Relaxed surfaces of Hf4TiN5 (R-3m)

Miller indices refer to the conventional cell with roughly a = 3.2 Å, c = 38.7 Å. A slab's termination, or an adsorbate's site, needn't be the most stable one. Unless it was free, the lattice is the bulk crystal's, which may come from another functional.

A (1 0 -1 10) slab (20 Hf, 25 N and 5 Ti atoms), relaxed in r2SCAN:
50
Lattice="3.168 0 0 0 15.7892 0 0 0 24.0653" pbc="T T F"
N 1.584 1.567 7.427
N 1.584 14.134 7.395
N 1.584 4.759 7.513
N 1.584 10.925 7.495
Hf 0 3.194 7.633
N 1.584 7.786 7.594
Hf 0 12.541 7.636
Hf 0 15.738 7.622
Hf 0 9.311 7.704
Ti 0 6.289 7.795
Hf 1.584 14.135 9.743
Hf 1.584 1.546 9.759
N 0 3.157 9.787
Hf 1.584 4.766 9.78
N 0 6.339 9.831
Ti 1.584 7.838 9.833
N 0 9.353 9.831
Hf 1.584 10.929 9.826
N 0 12.525 9.798
N 0 15.739 9.788
N 1.584 1.538 12.033
Hf 0 3.132 12.044
N 1.584 4.742 12.05
Hf 0 6.354 12.017
N 1.584 7.928 12.017
Ti 0 9.433 12.033
N 1.584 10.937 12.048
Hf 0 12.511 12.048
N 1.584 14.123 12.015
Hf 0 15.733 12.022
Hf 1.584 7.936 14.239
N 0 9.512 14.235
Ti 1.584 11.027 14.232
N 0 12.526 14.234
Hf 1.584 1.53 14.306
N 0 3.126 14.277
Hf 1.584 4.731 14.322
N 0 6.34 14.267
Hf 1.584 14.099 14.285
N 0 15.708 14.278
Ti 0 12.576 16.271
Hf 0 3.128 16.443
Hf 0 6.324 16.429
Hf 0 9.554 16.361
Hf 0 15.671 16.432
N 1.584 11.079 16.471
N 1.584 1.509 16.638
N 1.584 7.94 16.57
N 1.584 14.107 16.552
N 1.584 4.731 16.67

A (1 0 -1 10) slab with Hf4N6 beyond the crystal's formula (44 Hf, 56 N and 10 Ti atoms), relaxed in r2SCAN:
110
Lattice="3.168 0 0 0 31.5783 0 0 0 26.3018" pbc="T T F"
N 1.584 1.362 7.474
N 1.584 14.551 7.508
Hf 0 15.849 7.528
N 1.584 17.54 7.454
N 1.584 29.828 7.47
Hf 0 3.044 7.575
N 1.584 4.338 7.553
N 1.584 20.637 7.584
N 1.584 26.674 7.559
Hf 0 19.106 7.654
N 1.584 23.59 7.685
Hf 0 28.248 7.713
Hf 0 31.391 7.658
Hf 0 25.099 7.786
Ti 0 22.136 7.876
Hf 1.584 4.907 9.523
Hf 1.584 14.02 9.494
N 0 15.72 9.642
N 0 3.16 9.697
N 0 6.384 9.747
N 0 12.469 9.701
Hf 1.584 1.478 9.821
N 0 9.368 9.754
Hf 1.584 17.384 9.796
N 0 18.988 9.758
Hf 1.584 29.868 9.829
N 0 31.471 9.776
Hf 1.584 10.864 9.864
Hf 1.584 20.589 9.863
N 0 22.155 9.892
Ti 1.584 23.644 9.949
N 0 25.131 9.918
Hf 1.584 26.7 9.911
N 0 28.279 9.882
Ti 1.584 7.919 9.97
N 1.584 14.117 11.902
Hf 0 15.721 11.908
Hf 0 3.131 11.969
N 1.584 4.738 11.951
Hf 0 6.334 11.974
N 1.584 7.916 11.993
Ti 0 9.403 11.994
N 1.584 10.944 11.969
Hf 0 12.537 11.999
Hf 0 18.92 12.017
Hf 0 31.53 12.013
N 1.584 1.544 12.089
N 1.584 17.309 12.056
N 1.584 20.542 12.141
Hf 0 22.15 12.076
N 1.584 23.712 12.104
Ti 0 25.221 12.133
N 1.584 26.714 12.131
Hf 0 28.282 12.128
N 1.584 29.92 12.087
N 0 3.121 14.212
N 0 6.324 14.215
Hf 1.584 7.962 14.174
N 0 9.529 14.17
Ti 1.584 11.022 14.169
N 0 12.531 14.198
Hf 1.584 14.093 14.226
N 0 15.702 14.161
N 0 18.934 14.246
Hf 1.584 1.534 14.333
Hf 1.584 4.713 14.289
Hf 1.584 17.323 14.285
Hf 1.584 23.707 14.303
N 0 25.299 14.333
Ti 1.584 26.84 14.308
N 0 28.328 14.309
Hf 1.584 29.909 14.328
Hf 1.584 20.523 14.394
N 0 22.126 14.4
N 0 31.506 14.351
Ti 0 28.325 16.331
N 1.584 7.965 16.42
Hf 0 9.544 16.391
N 1.584 11.112 16.384
Ti 0 12.599 16.353
N 1.584 14.088 16.41
Hf 0 15.654 16.439
Hf 0 25.379 16.438
Hf 0 3.187 16.481
N 1.584 4.772 16.526
Hf 0 6.375 16.473
N 1.584 17.255 16.543
Hf 0 18.86 16.506
N 1.584 26.876 16.548
N 1.584 1.505 16.605
N 1.584 23.775 16.601
N 1.584 29.859 16.554
N 1.584 20.523 16.66
Hf 0 22.224 16.807
Hf 0 31.337 16.779
Ti 1.584 14.108 18.426
Hf 1.584 11.145 18.516
Hf 1.584 4.853 18.643
Hf 1.584 7.995 18.589
N 0 12.654 18.617
Hf 1.584 17.137 18.647
N 0 0.327 18.749
Hf 1.584 1.621 18.727
N 0 9.569 18.742
N 0 15.606 18.718
N 0 3.303 18.828
N 0 6.416 18.832
N 0 18.703 18.847
Hf 1.584 20.394 18.774
N 0 21.693 18.793

A (1 0 -1 10) slab with Hf6N8 beyond the crystal's formula (38 Hf, 48 N and 8 Ti atoms), relaxed in r2SCAN:
94
Lattice="3.168 0 0 0 31.5783 0 0 0 24.0653" pbc="T T F"
N 1.584 14.36 7.361
N 1.584 17.509 7.425
N 1.584 1.32 7.484
N 1.584 4.286 7.533
N 1.584 11.384 7.489
Hf 0 12.669 7.473
N 1.584 29.777 7.531
Hf 0 2.993 7.56
Hf 0 15.919 7.587
N 1.584 20.624 7.633
Hf 0 19.093 7.698
N 1.584 23.576 7.742
N 1.584 26.655 7.668
Hf 0 31.355 7.714
Hf 0 28.235 7.761
Ti 0 22.11 7.939
Hf 0 25.06 7.855
Hf 1.584 4.893 9.488
Hf 1.584 10.814 9.474
N 0 12.573 9.612
N 0 3.133 9.692
N 0 6.375 9.703
N 0 9.354 9.701
Hf 1.584 14.257 9.676
N 0 15.806 9.732
Hf 1.584 1.447 9.816
Hf 1.584 17.376 9.771
N 0 19 9.847
N 0 28.258 9.847
N 0 31.464 9.847
Ti 1.584 7.894 9.884
Hf 1.584 20.609 9.914
N 0 25.114 9.937
Hf 1.584 29.889 9.907
N 0 22.149 9.986
Ti 1.584 23.597 10.01
Hf 1.584 26.665 10.056
N 1.584 4.75 11.828
N 1.584 7.94 11.832
N 1.584 10.955 11.807
Hf 0 6.336 11.948
Ti 0 9.455 11.93
Hf 0 12.497 11.89
N 1.584 14.104 11.899
N 1.584 1.538 12.033
Hf 0 3.16 11.981
Hf 0 15.734 11.951
N 1.584 17.327 12.033
Hf 0 18.921 12.114
Ti 0 25.199 12.136
Hf 0 28.318 12.117
Hf 0 31.495 12.084
N 1.584 20.55 12.166
Hf 0 22.158 12.175
N 1.584 26.714 12.233
N 1.584 29.905 12.237
N 1.584 23.699 12.259
Hf 1.584 7.99 14.009
N 0 9.541 14.128
Ti 1.584 11.058 14.055
N 0 12.505 14.079
Hf 1.584 1.629 14.249
N 0 3.191 14.218
Hf 1.584 4.765 14.158
N 0 6.396 14.218
Hf 1.584 14.046 14.151
N 0 15.655 14.218
Ti 1.584 26.76 14.181
Hf 1.584 17.279 14.294
N 0 18.849 14.333
Hf 1.584 20.398 14.389
N 0 25.3 14.364
N 0 28.279 14.363
N 0 31.521 14.373
N 0 22.081 14.453
Hf 1.584 23.841 14.591
Hf 1.584 29.761 14.577
Ti 0 12.544 16.127
Hf 0 9.594 16.21
Hf 0 6.419 16.304
N 1.584 11.079 16.323
Hf 0 3.3 16.351
N 1.584 7.999 16.397
N 1.584 14.03 16.432
Hf 0 15.561 16.368
Hf 0 0.083 16.506
N 1.584 4.878 16.535
Hf 0 18.736 16.478
N 1.584 30.369 16.532
N 1.584 1.756 16.581
N 1.584 17.145 16.64
Hf 0 21.985 16.592
N 1.584 23.27 16.576
N 1.584 20.294 16.704

A (1 0 -1 10) slab with Hf4N6 beyond the crystal's formula (44 Hf, 56 N and 10 Ti atoms), relaxed in r2SCAN:
110
Lattice="3.168 0 0 0 31.5783 0 0 0 28.5383" pbc="T T F"
Hf 0 15.712 7.542
N 1.584 17.351 7.486
N 1.584 14.399 7.551
Hf 0 18.994 7.586
N 1.584 20.299 7.609
Hf 1.584 13.948 9.533
Hf 1.584 20.781 9.587
N 0 31.516 9.644
N 0 3.132 9.655
N 0 6.307 9.737
N 0 15.645 9.655
N 0 19.016 9.696
N 0 9.294 9.807
N 0 12.405 9.769
Hf 1.584 17.324 9.8
N 0 22.258 9.841
N 0 28.324 9.758
Hf 1.584 1.53 9.86
Hf 1.584 4.749 9.862
Hf 1.584 10.797 9.925
N 0 25.23 9.888
Hf 1.584 29.932 9.894
Ti 1.584 7.823 10.013
Hf 1.584 26.735 9.97
Ti 1.584 23.766 10.083
Hf 0 15.722 11.925
Hf 0 18.939 11.949
N 1.584 1.535 12.028
Hf 0 3.128 11.994
N 1.584 4.726 12.019
Hf 0 6.321 12.006
N 1.584 7.896 12.045
N 1.584 10.917 12.034
N 1.584 14.092 11.951
N 1.584 17.335 12.03
N 1.584 20.547 11.993
Hf 0 31.512 11.994
Ti 0 9.4 12.058
Hf 0 12.494 12.053
Hf 0 22.153 12.07
N 1.584 23.738 12.081
Ti 0 25.228 12.14
N 1.584 26.754 12.091
Hf 0 28.339 12.094
N 1.584 29.918 12.062
Hf 1.584 7.925 14.23
N 0 9.499 14.231
Ti 1.584 10.995 14.219
N 0 12.523 14.243
N 0 15.713 14.19
Hf 1.584 17.321 14.221
Hf 1.584 1.541 14.267
N 0 3.127 14.269
Hf 1.584 4.713 14.271
N 0 6.319 14.274
Hf 1.584 14.098 14.28
N 0 18.916 14.269
Hf 1.584 20.512 14.317
N 0 22.12 14.348
Hf 1.584 23.735 14.258
N 0 25.31 14.295
Ti 1.584 26.838 14.32
N 0 28.334 14.307
Hf 1.584 29.908 14.308
N 0 31.514 14.264
Hf 0 9.494 16.444
N 1.584 11.078 16.447
Ti 0 12.605 16.398
N 1.584 1.528 16.52
Hf 0 3.126 16.544
N 1.584 4.719 16.511
Hf 0 6.32 16.544
N 1.584 7.915 16.476
N 1.584 14.095 16.458
Hf 0 15.68 16.468
N 1.584 17.286 16.545
N 1.584 20.497 16.509
Hf 0 25.338 16.485
N 1.584 26.916 16.505
Ti 0 28.433 16.481
N 1.584 29.936 16.493
Hf 0 31.512 16.532
Hf 0 18.894 16.589
Hf 0 22.11 16.613
N 1.584 23.74 16.587
Ti 1.584 14.067 18.455
Ti 1.584 30.01 18.525
Hf 1.584 7.901 18.644
Hf 1.584 11.098 18.569
Hf 1.584 27.036 18.613
Hf 1.584 1.505 18.676
Hf 1.584 4.725 18.678
N 0 12.603 18.65
N 0 15.574 18.697
Hf 1.584 20.509 18.738
N 0 28.539 18.732
N 0 9.509 18.781
N 0 18.816 18.842
N 0 25.427 18.769
N 0 31.526 18.801
N 0 3.122 18.883
N 0 6.316 18.894
N 0 22.188 18.883
Hf 1.584 17.051 18.951
Hf 1.584 23.884 19.005
N 1.584 17.533 20.93
Hf 0 18.838 20.953
Hf 0 22.121 20.997
N 1.584 23.434 20.987
N 1.584 20.482 21.052

A (1 0 -1 10) slab with Hf2N5Ti beyond the crystal's formula (38 Hf, 50 N and 10 Ti atoms), relaxed in r2SCAN:
98
Lattice="6.3361 0 0 0 15.7892 0 0 0 24.0653" pbc="T T F"
N 1.588 1.588 7.461
N 4.748 1.588 7.461
N 1.58 4.751 7.527
N 4.756 4.751 7.527
N 1.477 14.253 7.514
N 4.859 14.253 7.514
Hf 0 0 7.604
Hf 0 3.216 7.638
Hf 3.168 3.202 7.645
N 1.611 7.764 7.614
N 4.725 7.764 7.614
N 1.469 10.81 7.6
N 4.867 10.81 7.6
Hf 0 12.501 7.587
Hf 3.168 15.632 7.596
Hf 0 9.245 7.698
Hf 3.168 9.385 7.687
Ti 0 6.245 7.801
Ti 3.168 6.282 7.803
N 0 12.524 9.708
Hf 1.638 14.091 9.711
Hf 4.698 14.091 9.711
N 0 15.72 9.738
N 3.168 15.718 9.737
Hf 1.605 1.534 9.78
Hf 4.731 1.534 9.78
N 0 3.142 9.786
N 3.168 3.156 9.786
Hf 1.595 4.769 9.804
Hf 4.741 4.769 9.804
N 0 6.342 9.789
N 3.168 6.339 9.843
N 0 9.354 9.802
N 3.168 9.364 9.797
Hf 1.62 10.964 9.788
Hf 4.716 10.964 9.788
Ti 1.623 7.824 9.852
Ti 4.713 7.824 9.852
N 3.168 12.521 9.881
N 1.584 1.538 12.033
N 4.752 1.538 12.033
Hf 3.168 3.11 12.031
Hf 0 6.364 11.953
Hf 3.168 6.359 12.045
N 1.586 7.932 12.032
N 4.75 7.932 12.032
Ti 3.168 9.463 11.953
N 1.582 10.934 12.033
N 4.754 10.934 12.033
Hf 0 12.506 12.02
N 1.574 14.118 11.993
N 4.762 14.118 11.993
Hf 3.168 15.706 11.97
Hf 0 15.755 12.034
Hf 0 3.159 12.096
N 1.594 4.747 12.072
N 4.742 4.747 12.072
Ti 0 9.403 12.112
Hf 3.168 12.501 12.113
N 0 6.344 14.184
Ti 1.545 11.041 14.214
Ti 4.791 11.041 14.214
N 0 12.526 14.223
Hf 1.563 1.542 14.285
Hf 4.773 1.542 14.285
N 0 3.148 14.328
N 3.168 3.145 14.327
Hf 1.548 7.902 14.277
Hf 4.788 7.902 14.277
N 0 9.501 14.268
N 3.168 9.511 14.263
N 3.168 12.524 14.276
Hf 1.573 14.096 14.261
Hf 4.763 14.096 14.261
N 0 15.709 14.28
N 3.168 15.723 14.279
Hf 1.53 4.774 14.355
Hf 4.806 4.774 14.355
N 3.168 6.341 14.358
Ti 0 12.583 16.262
Ti 3.168 12.621 16.264
Hf 0 9.481 16.378
Hf 3.168 9.62 16.367
Hf 3.168 15.649 16.427
Hf 0 15.663 16.421
Hf 3.168 3.076 16.461
Hf 0 3.234 16.469
Hf 3.168 6.364 16.478
N 1.699 8.055 16.465
N 4.637 8.055 16.465
N 1.557 11.101 16.452
N 4.779 11.101 16.452
N 1.588 14.114 16.538
N 4.748 14.114 16.538
N 1.58 1.488 16.604
N 4.756 1.488 16.604
N 1.691 4.612 16.552
N 4.645 4.612 16.552

A (1 0 -1 10) slab with N3Ti beyond the crystal's formula (36 Hf, 48 N and 10 Ti atoms), relaxed in r2SCAN:
94
Lattice="3.168 0 0 0 31.5783 0 0 0 24.0653" pbc="T T F"
N 1.584 14.107 7.429
N 1.584 17.298 7.432
N 1.584 20.441 7.476
N 1.584 2.012 7.599
Hf 0 3.331 7.626
N 1.584 10.96 7.59
Hf 0 15.693 7.641
Hf 0 18.901 7.616
N 1.584 23.389 7.561
Hf 0 24.998 7.582
N 1.584 26.318 7.562
N 1.584 4.965 7.677
N 1.584 7.867 7.704
Hf 0 12.542 7.695
Hf 0 9.376 7.82
Ti 0 21.947 7.754
Ti 0 6.442 7.921
Hf 1.584 26.812 9.523
Hf 1.584 1.469 9.561
N 0 3.164 9.735
Hf 1.584 20.515 9.748
N 0 25.141 9.698
N 0 28.363 9.706
N 0 31.51 9.728
Hf 1.584 14.138 9.789
N 0 15.724 9.808
Hf 1.584 17.291 9.77
N 0 18.896 9.768
N 0 22.079 9.773
Ti 1.584 23.528 9.77
Hf 1.584 29.948 9.817
Hf 1.584 4.804 9.934
N 0 6.401 9.88
N 0 9.392 9.946
Hf 1.584 10.953 9.947
N 0 12.535 9.853
Ti 1.584 7.904 9.97
Hf 0 22.127 11.944
N 1.584 23.714 11.905
N 1.584 26.723 11.86
N 1.584 29.91 11.883
N 1.584 1.538 12.033
Hf 0 3.099 12.009
Hf 0 15.744 12.037
N 1.584 17.327 12.033
Hf 0 18.91 12.028
N 1.584 20.514 12.015
Ti 0 25.207 11.951
Hf 0 28.256 12.002
Hf 0 6.398 12.063
Ti 0 9.447 12.114
Hf 0 12.528 12.121
N 1.584 14.141 12.051
Hf 0 31.556 12.056
N 1.584 4.744 12.183
N 1.584 7.931 12.205
N 1.584 10.94 12.16
Hf 1.584 23.701 14.118
N 0 25.262 14.119
Ti 1.584 26.75 14.096
Hf 1.584 29.851 14.132
Hf 1.584 4.706 14.248
N 0 22.119 14.212
N 0 28.253 14.186
N 0 3.144 14.337
Ti 1.584 11.127 14.295
N 0 12.575 14.292
Hf 1.584 14.139 14.317
N 0 15.758 14.297
Hf 1.584 17.364 14.295
N 0 18.93 14.257
Hf 1.584 20.516 14.276
N 0 31.49 14.331
N 0 6.291 14.359
N 0 9.513 14.367
Hf 1.584 1.607 14.504
Hf 1.584 7.842 14.542
Ti 0 28.212 16.145
Hf 0 25.279 16.245
Ti 0 12.708 16.312
Hf 0 15.753 16.45
Hf 0 18.961 16.425
Hf 0 22.112 16.37
N 1.584 26.787 16.361
N 1.584 29.689 16.388
Hf 0 31.324 16.439
N 1.584 1.064 16.467
N 1.584 8.336 16.504
Hf 0 9.656 16.483
N 1.584 11.265 16.504
N 1.584 23.695 16.476
N 1.584 14.214 16.59
N 1.584 17.356 16.633
N 1.584 20.548 16.636

A (1 0 -1 10) slab (16 Hf, 20 N and 4 Ti atoms), relaxed in r2SCAN:
40
Lattice="3.1693 0 0 0 15.7972 0 0 0 21.8339" pbc="T T F"
N 1.585 1.574 7.502
N 1.585 10.934 7.529
N 1.585 14.14 7.463
Hf 0 3.202 7.625
N 1.585 4.744 7.561
N 1.585 7.789 7.597
Hf 0 12.554 7.631
Hf 0 15.739 7.629
Hf 0 9.299 7.695
Ti 0 6.302 7.802
N 0 3.151 9.704
N 0 12.522 9.712
N 0 15.759 9.716
Hf 1.585 4.762 9.844
N 0 6.342 9.778
N 0 9.358 9.77
Hf 1.585 14.15 9.824
Hf 1.585 1.555 9.863
Ti 1.585 7.823 9.86
Hf 1.585 10.924 9.891
Hf 0 6.364 11.943
Hf 0 3.138 12.01
Ti 0 9.466 11.974
Hf 0 12.527 11.99
Hf 0 15.733 11.971
N 1.585 1.529 12.118
N 1.585 4.767 12.122
N 1.585 7.93 12.064
N 1.585 10.946 12.056
N 1.585 14.137 12.129
Ti 1.585 10.986 14.032
Hf 1.585 7.989 14.139
Hf 1.585 1.55 14.205
Hf 1.585 4.734 14.203
N 0 9.499 14.237
Hf 1.585 14.087 14.209
N 0 6.354 14.304
N 0 12.544 14.272
N 0 15.714 14.332
N 0 3.149 14.371

A (1 0 -1 10) slab with H added as an adsorbate (1 H, 32 Hf, 40 N and 8 Ti atoms), relaxed in r2SCAN with the first 40 atoms held:
81
Lattice="6.3385 0 0 0 15.7972 0 0 0 21.8339" pbc="T T F"
N 1.585 14.14 6.213
N 4.754 14.14 6.213
N 1.585 1.574 6.252
N 4.754 1.574 6.252
N 1.585 4.744 6.311
N 4.754 4.744 6.311
N 1.585 7.789 6.347
N 4.754 7.789 6.347
N 1.585 10.934 6.279
N 4.754 10.934 6.279
Hf 0 3.202 6.375
Hf 3.169 3.202 6.375
Hf 0 9.299 6.445
Hf 3.169 9.299 6.445
Hf 0 12.554 6.381
Hf 3.169 12.554 6.381
Hf 0 15.739 6.379
Hf 3.169 15.739 6.379
Ti 0 6.302 6.552
Ti 3.169 6.302 6.552
N 0 3.151 8.454
N 3.169 3.151 8.454
N 0 6.342 8.528
N 3.169 6.342 8.528
N 0 9.358 8.52
N 3.169 9.358 8.52
N 0 12.522 8.462
N 3.169 12.522 8.462
N 0 15.759 8.466
N 3.169 15.759 8.466
Hf 1.585 1.555 8.613
Hf 4.754 1.555 8.613
Hf 1.585 4.762 8.594
Hf 4.754 4.762 8.594
Ti 1.585 7.823 8.61
Ti 4.754 7.823 8.61
Hf 1.585 10.924 8.641
Hf 4.754 10.924 8.641
Hf 1.585 14.15 8.574
Hf 4.754 14.15 8.574
Hf 3.17 6.37 10.691
Hf 6.338 6.37 10.691
Ti 3.174 9.482 10.734
Ti 6.333 9.482 10.734
Hf 0.018 15.709 10.734
Hf 3.151 15.709 10.734
Hf 3.171 3.132 10.76
Hf 6.337 3.132 10.76
N 1.585 7.936 10.813
N 4.754 7.936 10.811
N 1.585 10.955 10.813
N 4.754 10.97 10.81
Hf 0.021 12.554 10.751
Hf 3.148 12.554 10.751
N 1.585 1.524 10.873
N 4.754 1.514 10.869
N 1.585 4.767 10.867
N 4.754 4.768 10.865
N 1.585 14.14 10.878
N 4.754 14.136 10.889
Ti 1.585 10.981 12.795
Ti 4.754 10.973 12.783
Hf 4.754 1.559 12.947
Hf 1.585 4.733 12.948
Hf 4.754 4.734 12.946
Hf 1.585 7.994 12.89
Hf 4.754 7.992 12.889
Hf 1.585 1.551 12.959
N 0 9.503 12.989
N 3.169 9.503 12.989
N 3.173 12.55 12.996
N 6.335 12.551 12.996
Hf 4.754 14.092 12.973
N 3.178 15.722 13.044
N 6.33 15.722 13.044
N 0.001 3.15 13.125
N 3.168 3.15 13.125
N 0.001 6.355 13.052
N 3.168 6.355 13.052
Hf 1.585 14.078 13.214
H 1.587 14.155 15.112

A (1 0 -1 10) slab with H added as an adsorbate (1 H, 32 Hf, 40 N and 8 Ti atoms), relaxed in r2SCAN with the first 40 atoms held:
81
Lattice="6.3385 0 0 0 15.7972 0 0 0 21.8339" pbc="T T F"
N 1.585 14.14 6.213
N 4.754 14.14 6.213
N 1.585 1.574 6.252
N 4.754 1.574 6.252
N 1.585 4.744 6.311
N 4.754 4.744 6.311
N 1.585 7.789 6.347
N 4.754 7.789 6.347
N 1.585 10.934 6.279
N 4.754 10.934 6.279
Hf 0 3.202 6.375
Hf 3.169 3.202 6.375
Hf 0 9.299 6.445
Hf 3.169 9.299 6.445
Hf 0 12.554 6.381
Hf 3.169 12.554 6.381
Hf 0 15.739 6.379
Hf 3.169 15.739 6.379
Ti 0 6.302 6.552
Ti 3.169 6.302 6.552
N 0 3.151 8.454
N 3.169 3.151 8.454
N 0 6.342 8.528
N 3.169 6.342 8.528
N 0 9.358 8.52
N 3.169 9.358 8.52
N 0 12.522 8.462
N 3.169 12.522 8.462
N 0 15.759 8.466
N 3.169 15.759 8.466
Hf 1.585 1.555 8.613
Hf 4.754 1.555 8.613
Hf 1.585 4.762 8.594
Hf 4.754 4.762 8.594
Ti 1.585 7.823 8.61
Ti 4.754 7.823 8.61
Hf 1.585 10.924 8.641
Hf 4.754 10.924 8.641
Hf 1.585 14.15 8.574
Hf 4.754 14.15 8.574
Hf 0 3.155 10.748
Hf 3.169 6.338 10.717
Hf 0 6.36 10.705
Ti 0 9.481 10.718
Ti 3.169 9.479 10.714
Hf 0 12.536 10.738
Hf 3.169 12.531 10.747
Hf 0 15.742 10.721
Hf 3.169 15.742 10.713
Hf 3.169 3.171 10.78
N 1.593 7.931 10.806
N 4.746 7.931 10.806
N 1.582 10.95 10.798
N 4.757 10.95 10.798
N 1.586 1.548 10.876
N 4.753 1.548 10.876
N 1.583 4.767 10.948
N 4.756 4.767 10.948
N 1.586 14.148 10.874
N 4.753 14.148 10.874
Ti 1.594 11.01 12.781
Ti 4.744 11.01 12.781
N 0 6.46 12.926
Hf 1.584 8.01 12.878
Hf 4.754 8.01 12.878
Hf 1.592 1.546 12.955
Hf 4.747 1.546 12.955
N 0 3.068 12.959
N 0 9.521 12.979
N 3.169 9.524 12.979
N 0 12.558 13.025
N 3.169 12.554 13.029
Hf 1.586 14.091 12.955
Hf 4.753 14.091 12.955
Hf 1.52 4.75 13.114
Hf 4.818 4.75 13.114
N 3.169 6.37 13.087
N 0 15.721 13.083
N 3.169 15.719 13.088
N 3.169 3.156 13.151
H 0 4.766 14.667

A (1 0 -1 10) slab with N added as an adsorbate (32 Hf, 41 N and 8 Ti atoms), relaxed in r2SCAN with the first 40 atoms held:
81
Lattice="6.3385 0 0 0 15.7972 0 0 0 21.8339" pbc="T T F"
N 1.585 14.14 6.213
N 4.754 14.14 6.213
N 1.585 1.574 6.252
N 4.754 1.574 6.252
N 1.585 4.744 6.311
N 4.754 4.744 6.311
N 1.585 7.789 6.347
N 4.754 7.789 6.347
N 1.585 10.934 6.279
N 4.754 10.934 6.279
Hf 0 3.202 6.375
Hf 3.169 3.202 6.375
Hf 0 9.299 6.445
Hf 3.169 9.299 6.445
Hf 0 12.554 6.381
Hf 3.169 12.554 6.381
Hf 0 15.739 6.379
Hf 3.169 15.739 6.379
Ti 0 6.302 6.552
Ti 3.169 6.302 6.552
N 0 3.151 8.454
N 3.169 3.151 8.454
N 0 6.342 8.528
N 3.169 6.342 8.528
N 0 9.358 8.52
N 3.169 9.358 8.52
N 0 12.522 8.462
N 3.169 12.522 8.462
N 0 15.759 8.466
N 3.169 15.759 8.466
Hf 1.585 1.555 8.613
Hf 4.754 1.555 8.613
Hf 1.585 4.762 8.594
Hf 4.754 4.762 8.594
Ti 1.585 7.823 8.61
Ti 4.754 7.823 8.61
Hf 1.585 10.924 8.641
Hf 4.754 10.924 8.641
Hf 1.585 14.15 8.574
Hf 4.754 14.15 8.574
Hf 0 6.367 10.685
Hf 3.169 6.374 10.679
Ti 0 9.475 10.713
Ti 3.169 9.48 10.737
Hf 0 12.538 10.722
Hf 3.169 12.53 10.718
Hf 3.169 0.005 10.78
Hf 0 3.084 10.763
Hf 3.169 3.082 10.786
N 1.581 7.931 10.805
N 4.757 7.931 10.805
N 1.578 10.955 10.802
N 4.76 10.955 10.802
Hf 0 15.788 10.756
N 1.595 4.759 10.882
N 4.744 4.759 10.882
N 1.601 14.148 10.877
N 4.738 14.148 10.877
N 1.592 1.54 10.968
N 4.747 1.54 10.968
Ti 1.599 10.969 12.776
Ti 4.74 10.969 12.776
N 0 3.328 12.908
Hf 1.587 4.776 12.95
Hf 4.751 4.776 12.95
Hf 1.586 8.011 12.88
Hf 4.753 8.011 12.88
N 0 15.548 12.895
N 3.169 6.381 13.046
N 0 9.509 12.99
N 3.169 9.51 12.994
N 0 12.529 13.005
N 3.169 12.52 12.998
Hf 1.584 14.07 12.951
Hf 4.754 14.07 12.951
N 0 6.376 13.05
N 3.169 3.202 13.175
N 3.169 15.679 13.157
Hf 1.453 1.542 13.387
Hf 4.886 1.542 13.387
N 0 1.536 14.734

A (1 0 -1 10) slab with N added as an adsorbate (32 Hf, 41 N and 8 Ti atoms), relaxed in r2SCAN with the first 40 atoms held:
81
Lattice="6.3385 0 0 0 15.7972 0 0 0 21.8339" pbc="T T F"
N 1.585 14.14 6.213
N 4.754 14.14 6.213
N 1.585 1.574 6.252
N 4.754 1.574 6.252
N 1.585 4.744 6.311
N 4.754 4.744 6.311
N 1.585 7.789 6.347
N 4.754 7.789 6.347
N 1.585 10.934 6.279
N 4.754 10.934 6.279
Hf 0 3.202 6.375
Hf 3.169 3.202 6.375
Hf 0 9.299 6.445
Hf 3.169 9.299 6.445
Hf 0 12.554 6.381
Hf 3.169 12.554 6.381
Hf 0 15.739 6.379
Hf 3.169 15.739 6.379
Ti 0 6.302 6.552
Ti 3.169 6.302 6.552
N 0 3.151 8.454
N 3.169 3.151 8.454
N 0 6.342 8.528
N 3.169 6.342 8.528
N 0 9.358 8.52
N 3.169 9.358 8.52
N 0 12.522 8.462
N 3.169 12.522 8.462
N 0 15.759 8.466
N 3.169 15.759 8.466
Hf 1.585 1.555 8.613
Hf 4.754 1.555 8.613
Hf 1.585 4.762 8.594
Hf 4.754 4.762 8.594
Ti 1.585 7.823 8.61
Ti 4.754 7.823 8.61
Hf 1.585 10.924 8.641
Hf 4.754 10.924 8.641
Hf 1.585 14.15 8.574
Hf 4.754 14.15 8.574
Hf 0.033 6.39 10.705
Hf 3.137 6.39 10.705
Ti 0.075 9.455 10.712
Ti 3.095 9.455 10.712
Hf 3.174 15.725 10.721
Hf 6.333 15.725 10.721
Hf 3.176 3.144 10.763
Hf 6.332 3.144 10.763
N 4.754 7.918 10.789
N 4.754 10.938 10.793
Hf 0.031 12.489 10.754
Hf 3.138 12.489 10.754
N 1.585 1.528 10.871
N 4.754 1.525 10.86
N 1.585 4.765 10.885
N 4.754 4.794 10.874
N 1.585 7.928 10.872
N 1.585 10.955 10.87
N 1.585 14.132 10.896
N 4.754 14.104 10.894
Ti 4.754 10.958 12.742
N 3.288 9.486 12.769
N 6.22 9.486 12.769
Hf 4.754 1.553 12.947
Hf 4.754 7.957 12.853
Hf 1.585 1.552 12.954
Hf 4.754 4.732 12.953
Hf 1.585 4.751 12.971
N 3.182 12.554 13.037
N 6.326 12.554 13.037
Hf 1.585 14.075 12.978
Hf 4.754 14.086 12.967
N 0.002 3.152 13.129
N 3.168 3.152 13.129
N 0.006 6.357 13.082
N 3.163 6.357 13.082
N 0.003 15.716 13.085
N 3.166 15.716 13.085
Hf 1.585 8.086 13.224
Ti 1.585 10.825 13.304
N 1.585 9.63 14.613
